Relaxed surfaces of Pd5Fe2Pt2 (C2/m)

Miller indices refer to the conventional cell with roughly a = 11.9 Å, b = 4.0 Å, c = 8.2 Å, beta = 136.9°. A slab's termination, or an adsorbate's site, needn't be the most stable one. Unless it was free, the lattice is the bulk crystal's, which may come from another functional.

A (001) slab (4 Fe, 10 Pd and 4 Pt atoms, net moment 18 μB), relaxed in RPBE:
18
Lattice="3.9866 0 0 1.9933 5.9954 0 0 0 23.7966" pbc="T T F"
Pd 3.987 5.934 7.127
Pd 3.987 2.041 7.195
Pt 1.993 3.917 7.357
Pd 3.987 0.031 9.028
Fe 1.993 1.9 9.006
Fe 3.987 4.062 9.024
Pt 3.987 2.071 10.818
Pd 1.993 0.011 10.93
Pd 1.993 3.969 10.871
Pd 3.987 0.008 12.867
Pd 1.993 2.046 12.926
Pt 3.987 3.944 12.979
Fe 3.987 1.952 14.772
Fe 1.993 4.114 14.791
Pd 3.987 5.983 14.769
Pt 1.993 2.097 16.439
Pd 3.987 3.974 16.601
Pd 3.987 0.081 16.669

A (001) slab with O added as an adsorbate (8 Fe, 1 O, 20 Pd and 8 Pt atoms, net moment 36.3 μB), relaxed in RPBE with the first 18 atoms held:
37
Lattice="1.9933 5.9954 0 -7.9732 0 0 0 0 23.7966" pbc="T T F"
Pd -3.987 2.041 5.945
Pd 0 2.041 5.945
Pd -3.987 5.934 5.877
Pd 0 5.934 5.877
Pt -5.98 3.917 6.107
Pt -1.993 3.917 6.107
Pd -3.987 0.031 7.778
Pd 0 0.031 7.778
Fe -5.98 1.9 7.756
Fe -1.993 1.9 7.756
Fe -3.987 4.062 7.774
Fe 0 4.062 7.774
Pt -3.987 2.071 9.568
Pt 0 2.071 9.568
Pd -5.98 3.969 9.621
Pd -1.993 3.969 9.621
Pd -5.98 0.011 9.68
Pd -1.993 0.011 9.68
Pd -7.963 0.017 11.615
Pd -3.996 0.005 11.625
Pd -1.998 2.046 11.68
Pd -5.974 2.053 11.675
Pt -0.007 3.938 11.723
Pt -3.978 3.953 11.739
Fe -3.992 1.942 13.525
Fe 0.009 1.939 13.531
Fe -5.981 4.111 13.458
Pd 0.007 5.973 13.507
Pd -5.988 0.034 13.553
Fe -1.995 4.13 13.555
Pt -1.976 2.098 15.16
Pt -5.991 2.103 15.262
Pd -3.977 0.076 15.406
Pd -3.961 3.957 15.389
Pd -0.026 3.992 15.403
Pd -0.013 0.053 15.46
O -5.973 3.842 16.356
